Relaxed structures from a DFT study of La in place of Hf at the 180° domain wall on (100) in polar orthorhombic (Pca21) Hf0.5Zr0.5O2

They can include metastable forms and reference structures, such as a clean host or a free molecule. Learned potentials proposed many of the starting structures, and made any amorphous part.

The defect with the wall at one place (Hf31LaO128Zr32, charge -1), relaxed in r2SCAN+rVV10:
192
Lattice="5.0629 5.039 0 -5.0629 5.039 0 0.1845 -0.3159 42.0486" pbc="T T T"
O -1.28 3.878 0.126
O 3.783 3.878 0.127
O -3.854 6.128 0.471
O 1.209 6.128 0.471
Hf -0.183 2.447 1.153
Hf -0.183 7.486 1.153
Zr -2.67 4.802 1.458
Zr 2.393 4.802 1.458
O -1.005 5.889 2.12
O 4.058 5.889 2.12
O 1.115 3.423 2.481
O 1.115 8.462 2.481
O -1.407 3.456 2.727
O -1.407 8.495 2.727
O -3.47 5.818 3.194
O 1.593 5.818 3.194
Hf -0.161 4.806 3.772
Hf -0.161 9.845 3.772
Zr 2.392 2.432 4.087
Zr 2.392 7.471 4.087
O -0.864 1.44 4.675
O -0.864 6.479 4.675
O 1.133 3.824 5.116
O 1.134 8.863 5.116
O -1.386 3.82 5.329
O 3.677 3.821 5.329
O -3.385 6.508 5.85
O 1.678 6.508 5.85
Hf -0.127 2.473 6.394
Hf -0.127 7.512 6.394
Zr -2.646 4.818 6.718
Zr 2.417 4.818 6.717
O -0.815 5.817 7.262
O 4.248 5.817 7.263
O 1.157 3.444 7.752
O 1.157 8.482 7.752
O -1.359 3.45 7.94
O -1.359 8.489 7.939
O -3.342 5.8 8.479
O 1.721 5.799 8.479
Hf -0.103 4.815 9.014
Hf -0.103 9.854 9.014
Zr 2.437 2.466 9.344
Zr 2.437 7.505 9.344
O -0.78 1.479 9.871
O -0.781 6.518 9.87
O -3.884 3.855 10.375
O 1.178 3.855 10.375
O -1.339 3.845 10.554
O 3.724 3.846 10.553
O -3.317 6.542 11.099
O 1.746 6.543 11.098
Hf -0.079 2.494 11.636
Hf -0.079 7.532 11.634
Zr -2.602 4.837 11.967
Zr 2.459 4.837 11.967
O -0.761 0.794 12.486
O -0.758 5.83 12.482
O 1.2 3.456 12.994
O 1.2 8.495 12.994
O -1.314 3.472 13.176
O -1.315 8.509 13.17
O -3.295 5.815 13.71
O 1.766 5.814 13.711
Hf -0.058 4.834 14.26
Hf 5.007 4.83 14.258
Zr 2.481 2.484 14.586
Zr 2.48 7.524 14.591
O -0.74 1.489 15.111
O -0.746 6.533 15.1
O -3.837 3.877 15.607
O 1.222 3.873 15.608
O -1.294 3.85 15.806
O 3.772 3.86 15.794
O -3.296 6.553 16.316
O 1.776 6.551 16.311
Hf -0.032 2.507 16.884
Hf -0.029 7.551 16.887
Zr -2.558 4.869 17.219
Zr 2.497 4.857 17.204
O -0.729 5.856 17.713
O -0.771 0.841 17.756
O 1.247 3.483 18.216
O 1.253 8.523 18.217
O -1.272 8.511 18.425
O -1.252 3.519 18.458
O -3.321 5.884 18.899
O 1.755 5.865 18.893
Hf 0.006 4.857 19.512
Hf 5.043 4.854 19.512
Zr -2.489 2.487 19.841
Zr 2.473 2.506 19.832
O -0.649 1.518 20.415
O -0.932 6.38 20.372
O -3.73 3.924 20.793
O 1.204 3.837 20.867
O 3.737 3.982 21.006
O -1.247 3.821 21.213
O 1.831 6.402 21.37
O 1.749 1.507 21.594
Hf 0.057 2.49 22.271
La 0.045 7.482 22.283
Zr -2.507 4.891 22.439
Zr 2.548 4.877 22.446
O -1.282 1.265 23.169
O 1.356 3.611 23.521
O -1.328 6.131 23.47
O -3.596 3.723 23.691
O -1.073 3.634 23.832
O 3.852 3.758 23.919
O 1.319 6.089 24.103
O 1.121 1.171 24.16
Zr -2.286 2.333 24.843
Zr -2.393 7.366 24.87
Hf 0.14 4.765 25.092
Hf 0.202 9.749 25.16
O 3.588 5.781 25.81
O -1.52 5.772 25.869
O 1.421 3.411 26.186
O 1.451 8.389 26.234
O -1.066 3.374 26.458
O -1.078 8.406 26.489
O 0.989 0.741 26.888
O 0.968 5.788 26.86
Zr -2.311 4.73 27.481
Zr 2.732 4.753 27.45
Hf 0.208 2.385 27.77
Hf 0.209 7.42 27.785
O -1.568 6.415 28.396
O 3.485 6.431 28.364
O 1.461 3.735 28.844
O -3.606 3.738 28.872
O -1.048 3.753 29.073
O 4.007 3.763 29.079
O 0.932 1.371 29.547
O 0.95 6.397 29.543
Zr -2.304 2.375 30.088
Zr -2.307 7.418 30.083
Hf -4.833 4.725 30.412
Hf 0.23 4.726 30.413
O -1.574 5.724 30.975
O 3.486 5.724 30.971
O 1.487 3.382 31.49
O 1.49 8.415 31.495
O -1.028 3.364 31.687
O -1.028 8.404 31.69
O 0.946 0.71 32.179
O 0.944 5.748 32.178
Zr -2.283 4.754 32.709
Zr 2.779 4.755 32.709
Hf 0.256 2.403 33.037
Hf 0.255 7.443 33.038
O -1.561 6.454 33.587
O 3.502 6.455 33.584
O -3.552 3.766 34.115
O 1.511 3.765 34.112
O -1.004 3.775 34.308
O 4.058 3.776 34.309
O 0.971 1.4 34.794
O 0.973 6.437 34.793
Zr -2.263 2.4 35.336
Zr 2.8 2.399 35.336
Hf -4.782 4.746 35.66
Hf 0.281 4.746 35.659
O -1.521 5.752 36.212
O 3.542 5.752 36.212
O -3.523 3.4 36.728
O 1.539 3.4 36.727
O -0.98 3.394 36.943
O -0.98 8.433 36.944
O 1.019 0.741 37.384
O 1.019 5.78 37.384
Zr -2.238 4.787 37.966
Zr 2.825 4.787 37.966
Hf 0.315 2.413 38.282
Hf 0.315 7.452 38.282
O -1.439 1.4 38.867
O -1.439 6.439 38.867
O -3.502 3.762 39.331
O 1.561 3.762 39.331
O -0.962 3.796 39.578
O 4.101 3.796 39.578
O 1.158 1.331 39.941
O 1.158 6.37 39.941
Zr -2.238 2.417 40.596
Zr 2.825 2.417 40.596
Hf -4.727 4.771 40.901
Hf 0.336 4.771 40.901
O -1.057 1.09 41.591
O -1.057 6.129 41.591
O 1.434 3.341 41.932
O 1.434 8.38 41.932

The defect with the wall at one place (Hf31LaO128Zr32, charge -1), relaxed in r2SCAN+rVV10:
192
Lattice="5.0629 5.039 0 -5.0629 5.039 0 0.1845 -0.3159 42.0486" pbc="T T T"
O -1.276 3.874 0.126
O 3.787 3.874 0.126
O -3.854 6.108 0.488
O 1.209 6.108 0.488
Hf -0.201 2.414 1.152
Hf -0.201 7.453 1.152
Zr -2.688 4.756 1.469
Zr 2.375 4.756 1.469
O -1.017 5.845 2.118
O 4.046 5.845 2.118
O 1.098 3.367 2.488
O 1.098 8.406 2.488
O -1.43 3.404 2.725
O -1.43 8.443 2.725
O -3.488 5.752 3.206
O 1.575 5.752 3.206
Hf -0.182 4.741 3.775
Hf -0.182 9.78 3.775
Zr 2.368 2.369 4.091
Zr 2.368 7.408 4.091
O -0.892 1.368 4.674
O -0.892 6.407 4.673
O 1.101 3.746 5.123
O 1.101 8.785 5.123
O -1.414 3.743 5.329
O 3.649 3.743 5.329
O -3.411 6.426 5.852
O 1.652 6.426 5.852
Hf -0.164 2.378 6.396
Hf -0.164 7.417 6.396
Zr -2.685 4.726 6.719
Zr 2.377 4.726 6.719
O -0.847 5.715 7.26
O 4.215 5.716 7.261
O 1.118 3.338 7.756
O 1.118 8.377 7.755
O -1.402 3.344 7.937
O -1.402 8.383 7.937
O -3.385 5.687 8.48
O 1.678 5.687 8.481
Hf -0.145 4.695 9.014
Hf -0.145 9.734 9.014
Zr 2.392 2.352 9.345
Zr 2.393 7.391 9.345
O -0.828 1.356 9.866
O -0.829 6.395 9.865
O 1.127 3.726 10.38
O 1.127 8.764 10.379
O 3.675 3.717 10.55
O -1.387 3.716 10.55
O -3.362 6.409 11.098
O 1.702 6.409 11.098
Hf -0.135 2.346 11.634
Hf -0.134 7.384 11.632
Zr -2.66 4.693 11.966
Zr 2.402 4.693 11.966
O -0.806 5.673 12.475
O 4.253 5.677 12.479
O 1.141 3.298 12.997
O 1.142 8.336 12.995
O -1.378 3.311 13.166
O -1.378 8.349 13.16
O -3.35 5.648 13.713
O 1.711 5.645 13.716
Hf -0.12 4.659 14.256
Hf -0.118 9.694 14.253
Zr 2.418 2.322 14.584
Zr 2.418 7.357 14.588
O -0.793 1.321 15.093
O -0.8 6.368 15.081
O 1.151 3.695 15.617
O 1.153 8.733 15.611
O -1.362 3.67 15.785
O 3.699 3.686 15.78
O -3.343 6.374 16.32
O 1.737 6.376 16.329
Hf -0.106 2.304 16.869
Hf -0.106 7.347 16.876
Zr -2.63 4.67 17.209
Zr 2.424 4.661 17.212
O -0.753 5.61 17.665
O 4.253 5.65 17.722
O 1.169 3.263 18.231
O 1.173 8.306 18.221
O -1.343 3.283 18.417
O -1.355 8.292 18.384
O -3.334 5.638 18.918
O 1.723 5.622 18.965
Hf -0.088 4.601 19.494
Hf -0.085 9.652 19.492
Zr 2.414 2.302 19.827
Zr 2.504 7.321 19.831
O -0.629 1.345 20.316
O -0.896 6.231 20.251
O 1.238 8.729 20.808
O 1.144 3.67 20.905
O 3.662 3.743 20.955
O -1.336 3.626 21.143
O 2.036 6.304 21.555
O -3.274 6.371 21.632
Hf -0.083 2.239 22.173
La -0.062 7.17 22.247
Zr -2.689 4.625 22.472
Zr 2.5 4.597 22.48
O 4.318 5.527 23.012
O -1.051 5.435 23.267
O 1.174 3.295 23.523
O 1.266 8.421 23.686
O -1.285 3.014 23.825
O -1.398 8.37 23.928
O 1.449 5.751 24.13
O -3.558 5.791 24.22
Hf -0.104 4.477 24.811
Hf -0.045 9.663 24.861
Zr 2.376 7.268 25.148
Zr 2.44 2.232 25.162
O 3.761 5.875 25.805
O -1.236 5.874 25.857
O -3.728 3.705 26.247
O 1.343 3.687 26.206
O -1.163 3.41 26.451
O -1.146 8.476 26.507
O 1.369 1.208 26.843
O 1.38 6.261 26.836
Zr -2.248 4.897 27.457
Zr 2.804 4.899 27.464
Hf 0.249 2.569 27.79
Hf 0.245 7.609 27.8
O -1.399 1.46 28.423
O -1.41 6.5 28.443
O 1.526 3.89 28.844
O -3.534 3.893 28.862
O -0.987 3.886 29.076
O 4.072 3.885 29.1
O 1.034 1.498 29.541
O 1.049 6.526 29.538
Zr -2.235 2.494 30.086
Zr 2.825 2.491 30.091
Hf -4.768 4.869 30.417
Hf 0.292 4.869 30.415
O -1.503 5.85 31
O 3.558 5.853 30.997
O -3.516 3.494 31.488
O 1.544 3.5 31.484
O -0.967 3.479 31.688
O -0.968 8.52 31.697
O 1.015 0.824 32.179
O 1.009 5.861 32.179
Zr -2.229 4.847 32.717
Zr 2.832 4.851 32.715
Hf 0.305 2.506 33.039
Hf 0.304 7.545 33.041
O -1.503 1.507 33.593
O -1.503 6.544 33.595
O -3.503 3.851 34.116
O 1.56 3.85 34.114
O -0.959 3.86 34.311
O 4.103 3.86 34.314
O 1.016 1.478 34.795
O 1.019 6.516 34.795
Zr -2.216 2.471 35.34
Zr 2.846 2.47 35.34
Hf -4.739 4.822 35.662
Hf 0.324 4.822 35.661
O -1.485 5.815 36.217
O 3.578 5.816 36.217
O -3.489 3.459 36.73
O 1.574 3.459 36.729
O -0.941 3.453 36.942
O -0.942 8.492 36.943
O 1.057 0.795 37.387
O 1.056 5.834 37.388
Zr -2.207 4.831 37.968
Zr 2.855 4.831 37.968
Hf 0.342 2.458 38.284
Hf 0.342 7.497 38.284
O -1.411 1.445 38.86
O -1.412 6.484 38.86
O -3.473 3.793 39.336
O 1.59 3.793 39.336
O -0.937 3.832 39.576
O 4.125 3.832 39.576
O 1.179 1.353 39.946
O 1.179 6.391 39.946
Zr -2.214 2.442 40.59
Zr 2.849 2.442 40.59
Hf -4.701 4.784 40.908
Hf 0.362 4.784 40.908
O -1.049 1.09 41.577
O -1.048 6.129 41.577
O 1.436 3.325 41.937
O 1.436 8.363 41.937

The defect with the wall at one place (Hf31LaO128Zr32, charge -1), relaxed in r2SCAN+rVV10:
192
Lattice="5.0629 5.039 0 -5.0629 5.039 0 0.1845 -0.3159 42.0486" pbc="T T T"
O -1.289 3.875 0.13
O 3.774 3.875 0.13
O -3.863 6.128 0.472
O 1.2 6.127 0.472
Hf -0.19 2.449 1.157
Hf -0.19 7.487 1.157
Zr -2.681 4.804 1.46
Zr 2.382 4.804 1.46
O -1.02 5.896 2.12
O 4.043 5.895 2.12
O 1.099 3.434 2.484
O 1.099 8.473 2.484
O -1.422 3.464 2.731
O -1.422 8.503 2.731
O -3.486 5.83 3.195
O 1.577 5.83 3.195
Hf -0.182 4.824 3.774
Hf 4.881 4.823 3.774
Zr 2.368 2.449 4.09
Zr 2.368 7.488 4.09
O -0.887 1.458 4.675
O -0.887 6.497 4.675
O 1.108 3.845 5.119
O 1.108 8.883 5.119
O -1.413 3.842 5.33
O 3.65 3.842 5.33
O -3.414 6.531 5.852
O 1.649 6.531 5.852
Hf -0.157 2.498 6.395
Hf -0.157 7.537 6.395
Zr -2.678 4.842 6.719
Zr 2.385 4.841 6.719
O -0.849 5.844 7.262
O 4.214 5.845 7.262
O 1.12 3.474 7.755
O 1.121 8.512 7.755
O -1.394 3.479 7.94
O -1.394 8.518 7.94
O -3.377 5.83 8.48
O 1.686 5.83 8.48
Hf -0.143 4.852 9.014
Hf 4.92 4.852 9.014
Zr 2.395 2.502 9.345
Zr 2.395 7.541 9.345
O -0.82 1.518 9.869
O -0.821 6.558 9.868
O -3.929 3.895 10.378
O 1.134 3.895 10.378
O -1.385 3.886 10.551
O 3.677 3.887 10.55
O -3.362 6.587 11.101
O 1.702 6.587 11.101
Hf -0.127 2.539 11.635
Hf -0.127 7.577 11.634
Zr -2.652 4.879 11.968
Zr 2.41 4.88 11.967
O -0.808 0.836 12.48
O -0.805 5.872 12.476
O 1.145 3.505 13
O 1.145 8.543 12.998
O -1.369 3.516 13.168
O -1.369 8.555 13.163
O -3.34 5.862 13.714
O 1.722 5.859 13.717
Hf -0.117 4.888 14.257
Hf 4.948 4.884 14.254
Zr 2.421 2.544 14.585
Zr 2.421 7.577 14.59
O -0.784 1.556 15.096
O -0.79 6.602 15.084
O -3.903 3.935 15.612
O 1.158 3.937 15.619
O -1.36 3.913 15.783
O 3.7 3.928 15.78
O 1.722 1.586 16.323
O 1.739 6.626 16.335
Hf -0.098 2.57 16.871
Hf -0.1 7.612 16.879
Zr -2.623 4.926 17.208
Zr 2.432 4.916 17.216
O -0.804 0.879 17.721
O -0.749 5.877 17.664
O 1.17 3.541 18.24
O 1.174 8.585 18.228
O 3.714 3.529 18.387
O -1.338 3.558 18.411
O -3.317 5.924 18.918
O 1.737 5.905 18.97
Hf -0.09 4.904 19.493
Hf 4.981 4.919 19.491
Zr -2.559 2.579 19.829
Zr 2.417 2.59 19.835
O -0.874 6.552 20.241
O -0.613 1.658 20.311
O -3.812 4.016 20.811
O 1.153 3.992 20.917
O 3.662 4.076 20.949
O -1.334 3.949 21.108
O 2.044 6.644 21.576
O 1.808 1.662 21.658
Hf -0.084 2.597 22.16
La -0.068 7.547 22.237
Zr -2.665 4.933 22.486
Zr 2.492 4.924 22.48
O -0.708 0.853 23.017
O -0.972 5.756 23.184
O 1.155 3.618 23.55
O 1.242 8.755 23.703
O -1.329 3.418 23.78
O 3.646 3.722 23.917
O 1.573 6.041 24.175
O -3.415 6.051 24.278
Hf -0.124 4.897 24.805
Hf 4.99 5.022 24.852
Zr -2.677 2.597 25.145
Zr 2.43 2.606 25.162
O -0.909 1.569 25.79
O -0.857 6.611 25.755
O -3.906 3.977 26.245
O 1.172 3.964 26.205
O -1.355 3.991 26.433
O 3.723 3.974 26.508
O 1.554 1.541 26.877
O 1.58 6.574 26.857
Hf -0.087 2.647 27.454
Hf -0.075 7.663 27.459
Zr -2.654 4.979 27.777
Zr 2.432 4.979 27.775
O -1.222 1.312 28.481
O -1.237 6.346 28.47
O 1.325 3.52 28.829
O 1.329 8.551 28.842
O -1.168 3.782 29.071
O 3.897 3.773 29.101
O -3.665 5.977 29.461
O 1.397 5.987 29.456
Zr -2.259 2.316 30.085
Zr -2.263 7.35 30.089
Hf 0.239 4.651 30.401
Hf 0.236 9.684 30.409
O -1.401 5.758 31.056
O 3.659 5.759 31.06
O 1.517 3.327 31.457
O 1.518 8.363 31.464
O -0.997 3.334 31.698
O -0.999 8.372 31.71
O 1.044 0.689 32.145
O 1.04 5.726 32.143
Zr -2.245 4.723 32.709
Zr 2.816 4.725 32.711
Hf 0.284 2.342 33.031
Hf 0.285 7.381 33.033
O -1.504 6.396 33.62
O 3.559 6.398 33.62
O -3.53 3.717 34.095
O 1.532 3.715 34.092
O -0.98 3.732 34.314
O 4.082 3.731 34.319
O 1.015 1.347 34.781
O 1.018 6.384 34.78
Zr -2.241 2.369 35.341
Zr -2.242 7.406 35.34
Hf -4.766 4.712 35.656
Hf 0.297 4.712 35.656
O -1.491 5.728 36.225
O 3.572 5.728 36.225
O 1.55 3.376 36.72
O 1.551 8.414 36.721
O -0.97 3.368 36.948
O -0.97 8.407 36.949
O 1.038 0.722 37.381
O 1.037 5.76 37.381
Zr -2.227 4.766 37.969
Zr 2.836 4.766 37.969
Hf 0.322 2.387 38.282
Hf 0.322 7.426 38.282
O -1.43 1.378 38.875
O -1.43 6.417 38.875
O -3.502 3.744 39.327
O 1.561 3.744 39.327
O -0.96 3.778 39.581
O 4.103 3.778 39.581
O 1.163 1.313 39.942
O 1.163 6.352 39.941
Zr -2.241 2.407 40.598
Zr 2.822 2.407 40.599
Hf -4.733 4.763 40.901
Hf 0.33 4.763 40.901
O -1.058 1.085 41.593
O -1.058 6.124 41.593
O 1.427 3.337 41.931
O 1.427 8.376 41.931
